Relaxed structures: In0.625Ga0.375As/In0.4375Al0.5625As on In0.375Al0.625As(001)

Each layer is strained to the substrate's lattice, and an alloy is one quasirandom cell.

A superlattice of the two layers (Al14As48Ga7In27), relaxed in r2SCAN:
96
Lattice="8.235 0 0 0 8.235 0 0 0 35.676" pbc="T T T"
In 0 4.138 0.715
Ga 4.125 4.132 0.724
In 8.231 8.212 0.719
In 4.121 8.21 0.78
As 2.167 4.118 2.194
As 6.075 4.139 2.186
As 2.041 8.233 2.332
As 6.195 8.218 2.325
In 6.144 2.104 3.811
In 6.145 6.133 3.849
In 2.099 2.101 3.861
In 2.1 6.133 3.864
As 8.213 2.17 5.378
As 8.223 6.068 5.392
As 4.15 2.057 5.488
As 4.141 6.178 5.502
In 8.192 0.004 6.847
Ga 8.192 4.116 6.84
Ga 4.162 0.003 6.869
Ga 4.151 4.115 6.85
As 2.051 4.116 8.123
As 2.161 0.002 8.238
As 6.173 4.118 8.297
As 6.075 0.001 8.413
In 2.088 2.101 9.749
Ga 6.142 2.098 9.748
In 2.088 6.135 9.749
Ga 6.142 6.138 9.75
As 8.136 2.063 11.163
As 8.135 6.173 11.168
As 4.214 2.174 11.258
As 4.214 6.063 11.264
In 4.154 0.004 12.712
Ga 4.168 4.115 12.746
In 8.192 0.004 12.753
In 8.204 4.115 12.765
As 2.182 4.116 14.186
As 2.077 0.003 14.267
As 6.15 0.014 14.349
As 6.067 4.105 14.268
In 2.13 2.079 15.836
In 2.132 6.157 15.828
In 6.109 2.08 15.905
In 6.112 6.157 15.858
As 0.005 6.152 17.317
As 0.02 2.08 17.353
As 4.122 6.183 17.542
As 4.098 2.052 17.578
Al 4.123 4.132 18.902
In 8.22 4.131 18.931
Al 4.125 8.22 18.939
In 8.222 8.218 18.888
As 6.087 0.003 20.43
As 6.055 4.116 20.408
As 2.17 4.21 20.35
As 2.143 8.145 20.371
In 2.107 2.072 21.843
Al 6.129 2.073 21.794
Al 2.103 6.164 21.8
Al 6.132 6.164 21.782
As 8.228 6.078 23.092
As 8.115 2.157 23.217
As 4.124 6.178 23.224
As 4.245 2.057 23.351
Al 4.149 4.152 24.642
Al 8.195 4.155 24.63
Al 4.152 8.201 24.644
In 8.191 8.199 24.641
As 2.062 4.121 25.939
As 2.165 0.001 26.032
As 6.163 4.232 26.059
As 6.058 8.128 26.154
In 2.123 2.085 27.582
In 6.124 2.084 27.58
In 2.12 6.154 27.584
Al 6.13 6.158 27.582
As 8.132 6.183 28.951
As 0.005 2.049 29.071
As 4.24 6.156 29.152
As 4.126 2.071 29.271
Al 4.156 4.149 30.589
In 8.192 4.155 30.57
Al 4.155 8.197 30.566
In 8.192 8.192 30.604
As 2.153 4.237 31.975
As 2.176 8.112 31.996
As 6.076 4.12 32.112
As 6.049 8.23 32.132
In 2.114 2.068 33.428
Al 6.124 2.07 33.485
Al 2.112 6.161 33.466
Al 6.128 6.162 33.49
As 8.152 2.055 34.832
As 0.011 6.177 34.753
As 4.111 6.091 34.914
As 4.203 2.136 34.992
